Relaxed structures from a DFT study of Co on W's site at the stacking fault on (110) in WSi2 (I4/mmm)

They can include metastable forms and reference structures, such as a clean host or a free molecule. Learned potentials proposed many of the starting structures, and made any amorphous part.

A guest at one site (CoSi88W43, net moment 1.7 μB), relaxed in r2SCAN:
132
Lattice="9.0289 0 0 4.4602 7.8503 0 -2.2572 0 24.9182" pbc="T T T"
Si 1.11 0.646 1.167
Si 5.602 0.655 1.167
Co 3.373 1.962 1.166
W 7.887 1.963 1.168
Si 5.634 3.279 1.167
Si 10.172 3.269 1.167
Si 3.337 4.546 1.167
Si 7.862 4.575 1.167
W 5.602 5.888 1.168
W 10.117 5.888 1.168
Si 7.867 7.229 1.167
Si 12.372 7.2 1.167
W 0.012 0.007 3.426
W 4.511 0.007 3.429
Si 2.277 1.325 3.417
Si 6.769 1.313 3.439
Si 4.468 2.6 3.417
Si 9.005 2.612 3.44
W 2.234 3.919 3.429
W 6.733 3.919 3.426
Si 4.485 5.237 3.439
Si 8.998 5.237 3.428
Si 6.719 6.539 3.44
Si 11.235 6.539 3.428
Si 1.114 0.648 5.698
Si 5.625 0.65 5.707
W 3.372 1.963 5.71
W 7.887 1.963 5.706
Si 5.631 3.277 5.698
Si 10.149 3.276 5.707
Si 3.344 4.57 5.707
Si 7.854 4.571 5.702
W 5.603 5.888 5.706
W 10.117 5.888 5.689
Si 7.862 7.206 5.707
Si 12.381 7.205 5.702
W 0 0 7.975
Si 2.262 1.313 7.975
Si 6.774 1.312 7.976
Si 4.483 2.612 7.975
Si 9 2.613 7.975
W 2.229 3.928 7.978
W 6.744 3.925 7.975
Si 4.49 5.237 7.976
Si 9.005 5.238 7.973
Si 6.716 6.538 7.976
Si 11.229 6.538 7.973
W 8.977 7.847 7.978
Si 1.141 0.646 10.241
Si 5.654 0.646 10.24
W 3.372 1.963 10.235
W 7.888 1.963 10.234
Si 1.091 3.279 10.24
Si 5.604 3.279 10.241
Si 3.369 4.571 10.24
Si 7.885 4.572 10.24
W 5.603 5.888 10.234
W 10.117 5.888 10.236
Si 3.32 7.204 10.24
Si 7.836 7.204 10.241
Si 3.397 0.646 12.471
Si 7.912 0.647 12.47
W 1.114 1.963 12.474
W 5.629 1.962 12.475
Si 3.346 3.279 12.471
Si 7.861 3.279 12.471
Si 5.627 4.572 12.471
Si 10.141 4.571 12.471
W 3.345 5.887 12.474
W 7.859 5.888 12.475
Si 5.577 7.204 12.471
Si 10.091 7.204 12.47
W 2.257 0 14.73
W 6.771 0 14.731
Si 0.002 1.313 14.736
Si 4.516 1.313 14.736
Si 2.227 2.613 14.737
Si 6.741 2.613 14.736
W 4.487 3.925 14.731
W 9.001 3.925 14.729
Si 2.232 5.238 14.736
Si 6.747 5.238 14.737
Si 4.457 6.538 14.736
Si 8.971 6.538 14.737
Si -1.147 0.646 17.008
Si 3.367 0.646 17.008
W 1.115 1.962 17.002
W 5.629 1.962 17.003
Si 3.377 3.279 17.008
Si 7.891 3.279 17.008
Si 1.083 4.571 17.008
Si 5.597 4.571 17.009
W 3.345 5.888 17.003
W 7.859 5.888 17.002
Si 5.607 7.204 17.008
Si 10.121 7.204 17.009
W 6.772 0 19.282
Si 0.004 1.316 19.278
Si 4.517 1.315 19.277
Si 2.226 2.609 19.278
Si 6.742 2.61 19.278
W 4.487 3.925 19.282
W 9 3.928 19.278
Si 2.232 5.24 19.277
Si 6.747 5.24 19.28
Si 4.458 6.535 19.278
Si 8.972 6.535 19.28
W 6.719 7.847 19.278
Si 3.371 0.651 21.545
W 1.115 1.962 21.548
Si 7.888 3.273 21.546
Si 1.09 4.572 21.545
Si 5.601 7.203 21.546
Si -1.141 0.65 21.554
W 5.63 1.962 21.552
Si 3.371 3.275 21.554
Si 5.599 4.572 21.551
W 3.345 5.888 21.552
W 7.86 5.887 21.568
Si 10.12 7.203 21.551
W 2.254 0.006 23.826
W 6.783 0.006 23.828
Si 0.017 1.324 23.835
Si 4.511 1.312 23.813
Si 2.212 2.601 23.834
Si 6.748 2.613 23.813
W 4.476 3.918 23.828
W 9.005 3.919 23.826
Si 2.227 5.236 23.813
Si 6.74 5.236 23.825
Si 4.463 6.539 23.813
Si 8.979 6.539 23.824

A guest at one site (CoSi88W43), relaxed in r2SCAN:
132
Lattice="9.0289 0 0 4.4602 7.8503 0 -2.2572 0 24.9182" pbc="T T T"
Si 1.113 0.648 1.172
Si 5.627 0.648 1.172
W 3.371 1.962 1.173
W 7.886 1.962 1.174
Si 5.63 3.277 1.172
Si 10.144 3.277 1.172
Si 3.343 4.573 1.172
Si 7.857 4.573 1.173
W 5.601 5.887 1.174
W 10.115 5.887 1.175
Si 7.86 7.202 1.172
Si 12.374 7.202 1.172
W -0.001 0 3.449
Si 2.259 1.315 3.443
Si 6.772 1.315 3.444
Si 4.482 2.61 3.444
Si 8.997 2.61 3.444
W 2.228 3.925 3.447
W 6.742 3.925 3.45
Si 4.487 5.239 3.442
Si 9.001 5.239 3.445
Si 6.714 6.536 3.443
Si 11.229 6.535 3.445
W 8.973 7.85 3.447
Si 1.109 0.648 5.718
Si 5.625 0.648 5.71
W 3.369 1.962 5.726
W 7.883 1.962 5.722
Si 5.629 3.276 5.72
Si 10.141 3.277 5.709
Si 3.341 4.573 5.709
Si 7.851 4.569 5.72
W 5.599 5.887 5.719
W 10.113 5.888 5.726
Si 7.859 7.202 5.709
Si 12.376 7.206 5.718
W 0.003 0.012 8.001
Si 2.259 1.324 7.99
Si 6.77 1.312 7.993
Si 4.471 2.6 7.998
Si 8.993 2.613 7.991
W 2.22 3.926 7.993
W 6.73 3.911 8.003
Si 4.483 5.238 7.974
Si 8.995 5.231 7.988
Si 6.715 6.537 7.973
Si 11.231 6.544 7.987
W 8.976 7.849 7.997
Co 3.342 1.959 9.974
Si 1.11 3.259 10.246
Si 3.381 4.545 10.204
Si 7.875 4.572 10.247
W 5.601 5.888 10.225
Si 3.325 7.204 10.246
Si 7.818 7.232 10.204
Si 1.192 0.667 10.258
Si 5.631 0.667 10.252
W 7.888 1.963 10.268
Si 5.536 3.255 10.272
W 10.117 5.888 10.254
Si 3.374 0.715 12.419
Si 3.385 3.213 12.423
Si 7.93 0.618 12.476
W 1.12 1.936 12.495
W 5.641 1.994 12.508
Si 7.852 3.31 12.476
Si 5.627 4.566 12.473
Si 10.159 4.551 12.467
W 3.349 5.851 12.457
W 7.862 5.929 12.457
Si 5.586 7.211 12.47
Si 10.083 7.227 12.469
W 2.257 0.002 14.726
Si -0.001 1.319 14.735
Si 4.517 1.308 14.734
Si 2.237 2.618 14.731
Si 6.756 2.606 14.737
W 4.497 3.925 14.728
W 9.005 3.935 14.715
Si 2.241 5.232 14.727
Si 6.751 5.247 14.726
Si 4.462 6.53 14.726
Si 8.971 6.544 14.726
W 11.239 7.838 14.717
Si -1.143 0.644 17.005
Si 3.37 0.647 17.004
W 1.116 1.965 16.995
W 5.635 1.96 16.996
Si 3.381 3.279 17.003
Si 7.895 3.281 17.005
Si 1.089 4.573 17.005
Si 5.601 4.573 17.001
W 3.348 5.888 16.999
W 7.864 5.886 16.999
Si 5.61 7.203 16.999
Si 10.123 7.202 17.004
W 2.259 0.001 19.272
W 6.773 0 19.273
Si 0.004 1.315 19.274
Si 4.519 1.315 19.274
Si 2.23 2.611 19.274
Si 6.745 2.61 19.275
W 4.49 3.925 19.272
W 9.005 3.925 19.273
Si 2.235 5.24 19.274
Si 6.749 5.24 19.274
Si 4.46 6.536 19.274
Si 8.974 6.536 19.275
Si -1.142 0.648 21.547
Si 3.372 0.648 21.546
W 1.116 1.963 21.545
W 5.631 1.963 21.546
Si 3.375 3.277 21.546
Si 7.889 3.277 21.547
Si 1.088 4.573 21.547
Si 5.602 4.573 21.547
W 3.347 5.888 21.546
W 7.86 5.888 21.547
Si 5.605 7.202 21.547
Si 10.119 7.202 21.547
W 2.257 0 23.819
W 6.772 0 23.819
Si 0.002 1.314 23.818
Si 4.516 1.314 23.818
Si 2.228 2.611 23.818
Si 6.743 2.611 23.818
W 4.487 3.925 23.82
W 9.002 3.925 23.818
Si 2.232 5.239 23.819
Si 6.746 5.239 23.819
Si 4.459 6.536 23.818
Si 8.973 6.536 23.819

A guest at one site (CoSi88W43), relaxed in r2SCAN:
132
Lattice="9.0289 0 0 4.4602 7.8503 0 -2.2572 0 24.9182" pbc="T T T"
Si 1.113 0.647 1.167
Si 5.628 0.648 1.17
W 3.372 1.962 1.17
W 7.886 1.963 1.166
Si 5.631 3.277 1.172
Si 10.145 3.277 1.17
Si 3.344 4.573 1.17
Si 7.858 4.573 1.172
W 5.603 5.887 1.166
W 10.117 5.888 1.17
Si 7.861 7.202 1.17
Si 12.376 7.202 1.167
W 0 0 3.431
W 4.515 0 3.441
Si 2.26 1.314 3.441
Si 6.772 1.315 3.439
Si 4.486 2.61 3.446
Si 9 2.612 3.438
W 2.23 3.925 3.44
W 6.745 3.925 3.44
Si 4.489 5.237 3.438
Si 9.004 5.24 3.446
Si 6.717 6.534 3.44
Si 11.23 6.535 3.442
Si 1.104 0.644 5.689
Si 5.632 0.652 5.713
W 3.365 1.955 5.721
W 7.883 1.97 5.702
Si 5.636 3.279 5.725
Si 10.141 3.276 5.713
Si 3.349 4.573 5.713
Si 7.854 4.57 5.725
W 5.606 5.879 5.702
W 10.125 5.894 5.721
Si 7.858 7.197 5.713
Si 12.386 7.205 5.689
Co 4.461 7.849 7.619
Si 2.234 1.299 7.967
Si 6.847 1.271 7.989
Si 9.005 2.522 7.993
Si 4.487 2.618 7.986
W 2.23 3.924 7.981
W 6.744 3.925 8.014
Si 9.002 5.231 7.986
Si 4.485 5.326 7.993
Si 6.642 6.578 7.988
Si 11.256 6.55 7.967
W 8.974 7.849 7.997
Si 1.067 0.644 10.206
Si 5.675 0.648 10.249
W 3.349 1.949 10.235
Si 1.083 3.269 10.246
Si 5.579 3.279 10.245
Si 3.377 4.583 10.247
Si 7.91 4.571 10.245
W 10.141 5.902 10.235
Si 3.393 7.207 10.206
Si 7.813 7.203 10.248
W 7.905 1.982 10.289
W 5.583 5.869 10.289
Si 3.394 0.645 12.468
Si 7.913 0.635 12.478
W 1.115 1.971 12.489
W 5.616 1.961 12.482
Si 3.343 3.278 12.47
Si 7.848 3.285 12.48
Si 5.64 4.565 12.48
Si 10.147 4.573 12.47
W 3.345 5.879 12.489
W 7.873 5.889 12.482
Si 5.576 7.216 12.478
Si 10.095 7.205 12.468
W 2.258 -0.001 14.737
W 6.771 0.002 14.737
Si 0.002 1.313 14.737
Si 4.515 1.313 14.734
Si 2.226 2.614 14.733
Si 6.74 2.613 14.736
W 4.489 3.926 14.736
W 9 3.925 14.736
Si 2.234 5.238 14.733
Si 6.749 5.239 14.736
Si 4.458 6.539 14.737
Si 8.975 6.539 14.734
Si -1.146 0.647 17.006
Si 3.369 0.647 17.008
W 1.116 1.963 17.004
W 5.629 1.962 17.005
Si 3.376 3.279 17.005
Si 7.891 3.279 17.005
Si 1.084 4.572 17.006
Si 5.598 4.572 17.005
W 3.344 5.888 17.005
W 7.859 5.888 17.004
Si 5.606 7.204 17.006
Si 10.12 7.204 17.007
W 2.257 0 19.277
W 6.772 0 19.276
Si 0.002 1.315 19.276
Si 4.517 1.315 19.276
Si 2.228 2.611 19.276
Si 6.742 2.61 19.276
W 4.487 3.926 19.276
W 9.002 3.925 19.276
Si 2.232 5.24 19.276
Si 6.747 5.24 19.276
Si 4.458 6.536 19.276
Si 8.972 6.536 19.277
Si -1.143 0.649 21.547
Si 3.371 0.649 21.547
W 1.115 1.963 21.546
W 5.63 1.963 21.545
Si 3.374 3.277 21.547
Si 7.888 3.277 21.547
Si 1.087 4.574 21.547
Si 5.601 4.574 21.547
W 3.345 5.888 21.545
W 7.859 5.888 21.546
Si 5.603 7.202 21.547
Si 10.118 7.202 21.547
W 2.257 0 23.816
W 6.771 0 23.814
Si 0.002 1.315 23.817
Si 4.516 1.315 23.818
Si 2.229 2.611 23.818
Si 6.743 2.611 23.818
W 4.487 3.925 23.815
W 9.002 3.925 23.816
Si 2.232 5.239 23.818
Si 6.745 5.239 23.818
Si 4.459 6.536 23.818
Si 8.973 6.536 23.817

A guest at one site (CoSi88W43, net moment 1.6 μB), relaxed in r2SCAN:
132
Lattice="9.0289 0 0 4.4602 7.8503 0 -2.2572 0 24.9182" pbc="T T T"
Si 1.116 0.649 1.176
Si 5.629 0.652 1.166
W 3.372 1.962 1.172
W 7.887 1.962 1.175
Si 5.628 3.275 1.176
Si 10.144 3.273 1.167
Si 3.348 4.572 1.166
Si 7.856 4.572 1.172
W 5.602 5.887 1.175
W 10.117 5.888 1.192
Si 7.857 7.203 1.166
Si 12.378 7.203 1.172
Si 6.769 1.312 3.435
Si 9.004 2.613 3.436
Si 4.485 5.237 3.436
Si 8.998 5.236 3.446
Si 6.72 6.538 3.437
Si 11.236 6.539 3.446
W 0.012 0.007 3.453
W 4.511 0.005 3.45
Si 2.275 1.324 3.456
Si 4.47 2.601 3.455
W 2.234 3.919 3.451
W 6.733 3.918 3.453
Si 1.106 0.645 5.709
Si 5.597 0.655 5.705
Co 3.372 1.963 5.71
W 7.887 1.963 5.714
Si 5.639 3.281 5.709
Si 10.177 3.27 5.706
Si 3.335 4.544 5.707
Si 7.858 4.574 5.707
W 5.602 5.888 5.713
W 10.117 5.888 5.714
Si 7.87 7.231 5.706
Si 12.375 7.201 5.707
W 0.01 0.006 7.971
W 4.508 0.006 7.974
Si 2.28 1.323 7.953
Si 6.768 1.31 7.98
Si 4.465 2.602 7.952
Si 9.006 2.616 7.98
W 2.237 3.92 7.974
W 6.734 3.919 7.971
Si 4.484 5.233 7.979
Si 8.996 5.234 7.969
Si 6.721 6.543 7.979
Si 11.237 6.542 7.968
Si 1.144 0.649 10.232
Si 5.655 0.648 10.242
W 3.372 1.962 10.239
W 7.888 1.963 10.228
Si 1.09 3.277 10.242
Si 5.601 3.276 10.231
Si 3.373 4.57 10.241
Si 7.882 4.57 10.238
W 5.603 5.888 10.232
W 10.116 5.888 10.213
Si 3.323 7.206 10.237
Si 7.833 7.205 10.241
Si 3.399 0.646 12.47
Si 7.911 0.648 12.468
W 1.113 1.965 12.47
W 5.631 1.961 12.469
Si 3.345 3.279 12.469
Si 7.862 3.278 12.468
Si 5.629 4.569 12.467
Si 10.14 4.576 12.469
W 3.342 5.889 12.468
W 7.862 5.886 12.47
Si 5.575 7.207 12.467
Si 10.093 7.2 12.469
W 2.257 0 14.724
W 6.772 0 14.727
Si 0.002 1.313 14.734
Si 4.517 1.312 14.734
Si 2.227 2.613 14.734
Si 6.742 2.613 14.734
W 4.488 3.925 14.724
W 9.001 3.925 14.727
Si 2.232 5.238 14.734
Si 6.747 5.237 14.734
Si 4.457 6.538 14.733
Si 8.972 6.538 14.735
Si -1.147 0.646 17.006
Si 3.368 0.646 17.006
W 1.115 1.962 16.997
W 5.629 1.963 16.998
Si 3.377 3.279 17.006
Si 7.891 3.279 17.006
Si 1.083 4.571 17.007
Si 5.598 4.572 17.006
W 3.345 5.887 16.998
W 7.859 5.888 16.998
Si 5.607 7.204 17.006
Si 10.121 7.204 17.006
W 2.257 0 19.273
W 6.771 0 19.275
Si 0.002 1.315 19.277
Si 4.517 1.315 19.276
Si 2.228 2.61 19.277
Si 6.742 2.61 19.276
W 4.487 3.925 19.275
W 9.002 3.925 19.273
Si 2.233 5.24 19.276
Si 6.747 5.24 19.277
Si 4.458 6.535 19.276
Si 8.972 6.535 19.277
Si -1.144 0.648 21.547
Si 3.371 0.648 21.548
W 1.115 1.963 21.547
W 5.629 1.962 21.548
Si 3.374 3.277 21.547
Si 7.888 3.277 21.548
Si 1.086 4.573 21.548
Si 5.601 4.573 21.548
W 3.345 5.888 21.548
W 7.86 5.888 21.548
Si 5.604 7.202 21.548
Si 10.118 7.202 21.548
W 6.773 0 23.824
Si 0.003 1.315 23.818
Si 4.516 1.314 23.817
Si 2.227 2.61 23.818
Si 6.743 2.611 23.817
W 4.486 3.925 23.824
W 9 3.928 23.821
Si 2.232 5.239 23.817
Si 6.746 5.239 23.82
Si 4.459 6.536 23.817
Si 8.973 6.536 23.82
W 6.719 7.847 23.82

A guest at one site (CoSi88W43, net moment 1.7 μB), relaxed in r2SCAN:
132
Lattice="9.0289 0 0 4.4602 7.8503 0 -2.2572 0 24.9182" pbc="T T T"
Si 5.612 0.639 1.147
Si 7.877 7.212 1.148
Si 1.119 0.65 1.17
W 3.376 1.956 1.158
W 7.875 1.956 1.155
Si 5.626 3.274 1.17
Si 10.14 3.274 1.158
Si 3.349 4.577 1.158
Si 7.862 4.577 1.17
W 5.614 5.895 1.155
W 10.113 5.894 1.158
Si 12.37 7.2 1.17
W 0 0 3.432
W 4.514 0 3.435
Si 2.259 1.312 3.438
Si 6.771 1.313 3.428
Si 4.488 2.609 3.438
Si 8.997 2.609 3.432
W 2.23 3.925 3.415
W 6.744 3.925 3.432
Si 4.492 5.241 3.432
Si 9.001 5.242 3.438
Si 6.718 6.537 3.429
Si 11.23 6.539 3.438
Si 1.111 0.646 5.705
Si 5.623 0.645 5.704
W 3.371 1.966 5.708
W 7.886 1.962 5.705
Si 5.634 3.279 5.705
Si 10.149 3.279 5.702
Si 3.34 4.571 5.702
Si 7.856 4.572 5.705
W 5.603 5.888 5.705
W 10.119 5.885 5.708
Si 7.866 7.205 5.704
Si 12.378 7.204 5.705
W 0 0 7.98
W 4.515 0 7.981
Si 2.261 1.313 7.976
Si 6.775 1.312 7.976
Si 4.484 2.612 7.976
Si 9 2.613 7.975
W 2.231 3.925 7.98
W 6.745 3.925 7.98
Si 4.49 5.238 7.975
Si 9.005 5.238 7.976
Si 6.715 6.538 7.976
Si 11.229 6.537 7.976
Si 1.141 0.646 10.242
Si 5.654 0.646 10.241
W 3.373 1.962 10.237
W 7.888 1.963 10.236
Si 1.091 3.279 10.24
Si 5.604 3.278 10.242
Si 3.37 4.571 10.24
Si 7.886 4.571 10.242
W 5.603 5.888 10.236
W 10.117 5.888 10.238
Si 3.32 7.204 10.242
Si 7.835 7.204 10.241
Si 3.396 0.646 12.472
Si 7.912 0.647 12.471
W 1.115 1.963 12.475
W 5.629 1.962 12.477
Si 3.346 3.279 12.471
Si 7.862 3.279 12.473
Si 5.628 4.572 12.471
Si 10.141 4.571 12.473
W 3.344 5.887 12.477
W 7.859 5.888 12.476
Si 5.578 7.204 12.471
Si 10.091 7.204 12.471
W 2.257 0 14.732
W 6.772 0 14.733
Si 0.003 1.313 14.737
Si 4.516 1.313 14.737
Si 2.226 2.612 14.737
Si 6.741 2.613 14.738
W 4.487 3.925 14.733
W 9.001 3.925 14.732
Si 2.232 5.238 14.738
Si 6.748 5.238 14.737
Si 4.457 6.538 14.737
Si 8.971 6.537 14.737
Si -1.147 0.646 17.008
Si 3.365 0.645 17.009
W 1.113 1.965 17.004
W 5.629 1.962 17.008
Si 3.376 3.279 17.008
Si 7.892 3.279 17.011
Si 1.083 4.571 17.011
Si 5.598 4.572 17.008
W 3.346 5.888 17.008
W 7.861 5.885 17.004
Si 5.609 7.205 17.009
Si 10.121 7.204 17.008
W 2.257 0 19.278
W 6.772 0 19.281
Si 0.002 1.312 19.275
Si 4.514 1.313 19.284
Si 2.231 2.609 19.275
Si 6.74 2.609 19.281
W 4.487 3.925 19.28
W 9.002 3.925 19.298
Si 2.234 5.241 19.28
Si 6.744 5.242 19.275
Si 4.461 6.537 19.285
Si 8.973 6.538 19.275
Si -1.138 0.65 21.543
Si 3.369 3.274 21.543
Si 5.605 4.577 21.543
Si 10.113 7.2 21.543
Si 3.354 0.638 21.565
W 1.119 1.956 21.555
W 5.618 1.956 21.558
Si 7.882 3.274 21.555
Si 1.092 4.577 21.555
W 3.357 5.894 21.558
W 7.856 5.894 21.555
Si 5.62 7.212 21.566
Co 2.257 0 23.816
W 6.772 0 23.816
Si 0.028 1.307 23.816
Si 4.519 1.317 23.816
Si 2.222 2.584 23.815
Si 6.747 2.613 23.816
W 4.487 3.925 23.816
W 9.002 3.925 23.816
Si 2.228 5.238 23.816
Si 6.753 5.267 23.816
Si 4.455 6.534 23.815
Si 8.946 6.543 23.815
